Relaxed structures from a DFT study of SiBr3 adsorbed on Si/Ti-terminated C54-TiSi2(131) (axes a < b < c)

They can include metastable forms and reference structures, such as a clean host or a free molecule. Learned potentials proposed many of the starting structures, and made any amorphous part.

A slab (Br3Si49Ti24), relaxed in rev-vdW-DF2 with the first 36 atoms held:
76
Lattice="11.2998 0 0 -0.3276 9.7828 0 0 0 25" pbc="T T F"
Ti 2.534 0.134 6.02
Si -0.004 1.211 6
Si 8.731 2.317 6.04
Ti 6.192 3.394 6.02
Si 3.653 4.472 6
Si 1.088 5.578 6.04
Ti 9.849 6.655 6.02
Si 7.311 7.733 6
Si 4.746 8.839 6.04
Si 6.667 0.95 6.575
Si 4.103 2.057 6.615
Ti 1.564 3.134 6.596
Si 10.325 4.211 6.575
Si 7.76 5.317 6.615
Ti 5.221 6.395 6.596
Si 2.682 7.472 6.575
Si 0.117 8.578 6.615
Ti 8.879 9.656 6.596
Si 4.083 0.167 8.302
Si 1.518 1.274 8.342
Ti 10.279 2.351 8.322
Si 7.74 3.428 8.302
Si 5.175 4.535 8.342
Ti 2.636 5.612 8.322
Si 0.098 6.689 8.302
Si 8.832 7.796 8.342
Ti 6.294 8.873 8.322
Si 8.189 1.013 8.918
Ti 5.651 2.09 8.898
Si 3.112 3.168 8.878
Si 0.547 4.274 8.918
Ti 9.308 5.351 8.898
Si 6.769 6.428 8.878
Si 4.204 7.535 8.918
Ti 1.666 8.612 8.898
Si 10.427 9.69 8.878
Si 0.519 2.39 10.608
Si 7.833 8.917 10.628
Si 5.6 0.247 10.674
Ti 3.046 1.307 10.673
Si 9.237 3.52 10.683
Ti 6.71 4.595 10.675
Si 4.172 5.654 10.652
Si 1.619 6.769 10.682
Ti 10.363 7.855 10.653
Ti 9.726 1.057 11.188
Si 7.219 2.147 11.177
Si 4.622 3.247 11.249
Si 10.859 5.407 11.181
Ti 5.755 7.563 11.197
Si 3.236 8.636 11.202
Si 0.941 0.009 11.269
Ti 2.092 4.29 11.253
Si 8.274 6.53 11.296
Si 0.661 7.854 12.827
Ti 7.129 0.29 12.89
Si 4.68 1.293 12.902
Ti 10.767 3.494 12.867
Si 8.341 4.569 12.915
Si 9.296 9.025 12.945
Si 1.929 2.427 12.959
Si 5.675 5.742 12.965
Ti 3.129 6.788 13.004
Ti 6.212 3.264 13.447
Si 3.72 4.189 13.383
Si 0.937 5.407 13.371
Si 11.24 1.028 13.547
Si 8.751 2.089 13.529
Ti 9.86 6.582 13.548
Si 7.266 7.596 13.488
Si 4.767 8.659 13.474
Ti 2.202 9.772 13.488
Si 1.344 8.554 15.618
Br 2.686 6.546 15.799
Br 10.488 7.426 15.97
Br 1.544 9.441 17.707

A slab (Br3Si49Ti24), relaxed in rev-vdW-DF2 with the first 36 atoms held:
76
Lattice="11.2998 0 0 -0.3276 9.7828 0 0 0 25" pbc="T T F"
Ti 2.534 0.134 6.02
Si -0.004 1.211 6
Si 8.731 2.317 6.04
Ti 6.192 3.394 6.02
Si 3.653 4.472 6
Si 1.088 5.578 6.04
Ti 9.849 6.655 6.02
Si 7.311 7.733 6
Si 4.746 8.839 6.04
Si 6.667 0.95 6.575
Si 4.103 2.057 6.615
Ti 1.564 3.134 6.596
Si 10.325 4.211 6.575
Si 7.76 5.317 6.615
Ti 5.221 6.395 6.596
Si 2.682 7.472 6.575
Si 0.117 8.578 6.615
Ti 8.879 9.656 6.596
Si 4.083 0.167 8.302
Si 1.518 1.274 8.342
Ti 10.279 2.351 8.322
Si 7.74 3.428 8.302
Si 5.175 4.535 8.342
Ti 2.636 5.612 8.322
Si 0.098 6.689 8.302
Si 8.832 7.796 8.342
Ti 6.294 8.873 8.322
Si 8.189 1.013 8.918
Ti 5.651 2.09 8.898
Si 3.112 3.168 8.878
Si 0.547 4.274 8.918
Ti 9.308 5.351 8.898
Si 6.769 6.428 8.878
Si 4.204 7.535 8.918
Ti 1.666 8.612 8.898
Si 10.427 9.69 8.878
Si 0.525 2.382 10.646
Ti 6.697 4.597 10.647
Si 4.174 5.652 10.623
Si 7.827 8.916 10.619
Si 5.588 0.263 10.69
Ti 3.052 1.333 10.684
Si 9.268 3.509 10.677
Si 1.615 6.769 10.68
Ti 10.362 7.842 10.682
Ti 9.735 1.021 11.219
Si 7.211 2.152 11.189
Ti 2.11 4.294 11.181
Si 10.883 5.394 11.205
Ti 5.741 7.567 11.178
Si 3.241 8.665 11.181
Si 4.617 3.266 11.299
Si 8.262 6.534 11.253
Si 0.634 9.766 11.277
Si 8.268 4.585 12.773
Ti 7.125 0.263 12.883
Si 4.679 1.302 12.925
Ti 3.138 6.791 12.887
Si 0.69 7.761 12.903
Si 1.983 2.499 12.998
Ti 10.724 3.553 12.969
Si 5.628 5.741 12.957
Si 9.262 8.955 12.983
Si 0.036 0.98 13.423
Si 8.696 2.101 13.431
Ti 2.217 9.778 13.443
Si 3.628 4.305 13.504
Si 1.174 5.283 13.515
Si 7.195 7.572 13.476
Si 4.754 8.618 13.519
Ti 6.238 3.291 13.563
Ti 9.855 6.484 13.551
Si 9.749 3.968 15.275
Br 7.299 3.842 15.921
Br 9.751 6.473 16.072
Br 10.621 3.151 17.195

A slab (Br3Si49Ti24), relaxed in rev-vdW-DF2 with the first 36 atoms held:
76
Lattice="11.2998 0 0 -0.3276 9.7828 0 0 0 25" pbc="T T F"
Ti 2.534 0.134 6.02
Si -0.004 1.211 6
Si 8.731 2.317 6.04
Ti 6.192 3.394 6.02
Si 3.653 4.472 6
Si 1.088 5.578 6.04
Ti 9.849 6.655 6.02
Si 7.311 7.733 6
Si 4.746 8.839 6.04
Si 6.667 0.95 6.575
Si 4.103 2.057 6.615
Ti 1.564 3.134 6.596
Si 10.325 4.211 6.575
Si 7.76 5.317 6.615
Ti 5.221 6.395 6.596
Si 2.682 7.472 6.575
Si 0.117 8.578 6.615
Ti 8.879 9.656 6.596
Si 4.083 0.167 8.302
Si 1.518 1.274 8.342
Ti 10.279 2.351 8.322
Si 7.74 3.428 8.302
Si 5.175 4.535 8.342
Ti 2.636 5.612 8.322
Si 0.098 6.689 8.302
Si 8.832 7.796 8.342
Ti 6.294 8.873 8.322
Si 8.189 1.013 8.918
Ti 5.651 2.09 8.898
Si 3.112 3.168 8.878
Si 0.547 4.274 8.918
Ti 9.308 5.351 8.898
Si 6.769 6.428 8.878
Si 4.204 7.535 8.918
Ti 1.666 8.612 8.898
Si 10.427 9.69 8.878
Si 0.525 2.381 10.647
Ti 6.698 4.596 10.646
Si 4.175 5.652 10.623
Si 7.828 8.915 10.619
Si 5.588 0.263 10.69
Ti 3.053 1.332 10.683
Si 9.269 3.509 10.677
Si 1.615 6.769 10.681
Ti 10.363 7.841 10.682
Ti 9.735 1.021 11.221
Si 7.211 2.152 11.188
Ti 2.11 4.294 11.181
Si 10.884 5.393 11.205
Ti 5.741 7.567 11.178
Si 3.242 8.665 11.181
Si 4.617 3.266 11.298
Si 8.262 6.533 11.252
Si 0.634 9.765 11.278
Si 8.269 4.585 12.773
Ti 7.126 0.263 12.882
Si 4.679 1.301 12.925
Ti 3.139 6.791 12.887
Si 0.69 7.761 12.903
Si 1.983 2.498 12.998
Ti 10.726 3.553 12.969
Si 5.631 5.74 12.955
Si 9.265 8.952 12.98
Si 0.037 0.98 13.424
Si 8.694 2.103 13.43
Ti 2.217 9.777 13.443
Si 3.628 4.304 13.504
Si 1.175 5.284 13.515
Ti 9.856 6.483 13.549
Si 7.195 7.572 13.476
Si 4.754 8.62 13.518
Ti 6.237 3.289 13.562
Si 9.758 3.966 15.28
Br 7.306 3.826 15.921
Br 9.749 6.463 16.074
Br 10.632 3.145 17.198

A slab (Br3Si49Ti24), relaxed in rev-vdW-DF2 with the first 36 atoms held:
76
Lattice="11.2998 0 0 -0.3276 9.7828 0 0 0 25" pbc="T T F"
Ti 2.534 0.134 6.02
Si -0.004 1.211 6
Si 8.731 2.317 6.04
Ti 6.192 3.394 6.02
Si 3.653 4.472 6
Si 1.088 5.578 6.04
Ti 9.849 6.655 6.02
Si 7.311 7.733 6
Si 4.746 8.839 6.04
Si 6.667 0.95 6.575
Si 4.103 2.057 6.615
Ti 1.564 3.134 6.596
Si 10.325 4.211 6.575
Si 7.76 5.317 6.615
Ti 5.221 6.395 6.596
Si 2.682 7.472 6.575
Si 0.117 8.578 6.615
Ti 8.879 9.656 6.596
Si 4.083 0.167 8.302
Si 1.518 1.274 8.342
Ti 10.279 2.351 8.322
Si 7.74 3.428 8.302
Si 5.175 4.535 8.342
Ti 2.636 5.612 8.322
Si 0.098 6.689 8.302
Si 8.832 7.796 8.342
Ti 6.294 8.873 8.322
Si 8.189 1.013 8.918
Ti 5.651 2.09 8.898
Si 3.112 3.168 8.878
Si 0.547 4.274 8.918
Ti 9.308 5.351 8.898
Si 6.769 6.428 8.878
Si 4.204 7.535 8.918
Ti 1.666 8.612 8.898
Si 10.427 9.69 8.878
Ti 3.046 1.326 10.635
Si 0.539 2.378 10.595
Si 9.29 3.483 10.627
Si 4.144 5.665 10.588
Si 7.831 8.916 10.646
Si 5.627 0.256 10.682
Si 1.595 6.787 10.687
Ti 10.364 7.857 10.666
Ti 6.704 4.599 10.762
Ti 9.761 1.034 11.166
Si 7.237 2.141 11.232
Ti 2.086 4.301 11.181
Si 10.878 5.402 11.181
Ti 5.741 7.558 11.235
Si 3.245 8.68 11.177
Si 4.582 3.272 11.256
Si 0.629 9.781 11.259
Si 8.277 6.524 11.362
Si 4.582 1.296 12.776
Ti 10.856 3.495 12.843
Si 8.469 4.391 12.947
Ti 3.108 6.809 12.873
Si 0.673 7.802 12.869
Ti 7.091 0.384 13.05
Si 2.018 2.453 12.951
Si 5.434 5.68 12.952
Si 9.29 9.035 13.021
Si 0.011 1.006 13.488
Ti 6.196 3.27 13.506
Si 3.474 4.338 13.549
Si 1.091 5.346 13.495
Si 7.232 7.715 13.46
Si 4.676 8.663 13.516
Ti 2.198 9.773 13.455
Si 8.975 1.977 13.564
Ti 9.845 6.507 13.618
Si 7.236 5.637 14.594
Br 6.297 1.701 15.475
Br 10.182 6.854 15.976
Br 6.807 5.516 16.788

A slab (Br3Si49Ti24), relaxed in rev-vdW-DF2 with the first 36 atoms held:
76
Lattice="11.2998 0 0 -0.3276 9.7828 0 0 0 25" pbc="T T F"
Ti 2.534 0.134 6.02
Si -0.004 1.211 6
Si 8.731 2.317 6.04
Ti 6.192 3.394 6.02
Si 3.653 4.472 6
Si 1.088 5.578 6.04
Ti 9.849 6.655 6.02
Si 7.311 7.733 6
Si 4.746 8.839 6.04
Si 6.667 0.95 6.575
Si 4.103 2.057 6.615
Ti 1.564 3.134 6.596
Si 10.325 4.211 6.575
Si 7.76 5.317 6.615
Ti 5.221 6.395 6.596
Si 2.682 7.472 6.575
Si 0.117 8.578 6.615
Ti 8.879 9.656 6.596
Si 4.083 0.167 8.302
Si 1.518 1.274 8.342
Ti 10.279 2.351 8.322
Si 7.74 3.428 8.302
Si 5.175 4.535 8.342
Ti 2.636 5.612 8.322
Si 0.098 6.689 8.302
Si 8.832 7.796 8.342
Ti 6.294 8.873 8.322
Si 8.189 1.013 8.918
Ti 5.651 2.09 8.898
Si 3.112 3.168 8.878
Si 0.547 4.274 8.918
Ti 9.308 5.351 8.898
Si 6.769 6.428 8.878
Si 4.204 7.535 8.918
Ti 1.666 8.612 8.898
Si 10.427 9.69 8.878
Si 0.516 2.398 10.637
Si 4.176 5.655 10.621
Si 7.822 8.912 10.607
Si 5.6 0.26 10.682
Ti 3.054 1.332 10.666
Si 9.253 3.522 10.701
Ti 6.706 4.59 10.686
Si 1.62 6.774 10.677
Ti 10.358 7.833 10.653
Ti 9.722 1.041 11.24
Si 7.222 2.145 11.185
Ti 2.09 4.312 11.211
Si 10.874 5.391 11.177
Ti 5.742 7.569 11.217
Si 3.247 8.675 11.194
Si 0.674 9.726 11.175
Si 4.602 3.272 11.287
Si 8.259 6.531 11.264
Ti 7.131 0.258 12.894
Si 4.684 1.289 12.887
Si 2.063 2.473 12.938
Si 8.31 4.589 12.928
Ti 3.164 6.818 12.881
Si 0.656 7.9 12.943
Si 9.261 8.934 12.904
Ti 10.797 3.593 13.008
Si 5.631 5.735 12.966
Si 0.015 0.971 13.256
Si 1.101 5.502 13.418
Ti 9.87 6.542 13.432
Ti 2.555 0.032 13.536
Si 8.628 2.172 13.47
Ti 6.188 3.282 13.45
Si 3.625 4.351 13.518
Si 7.259 7.563 13.512
Si 4.746 8.646 13.524
Si 10.964 1.169 15.551
Br 11.088 3.487 15.891
Br 1.944 0.406 16.101
Br 9.726 0.198 17.163
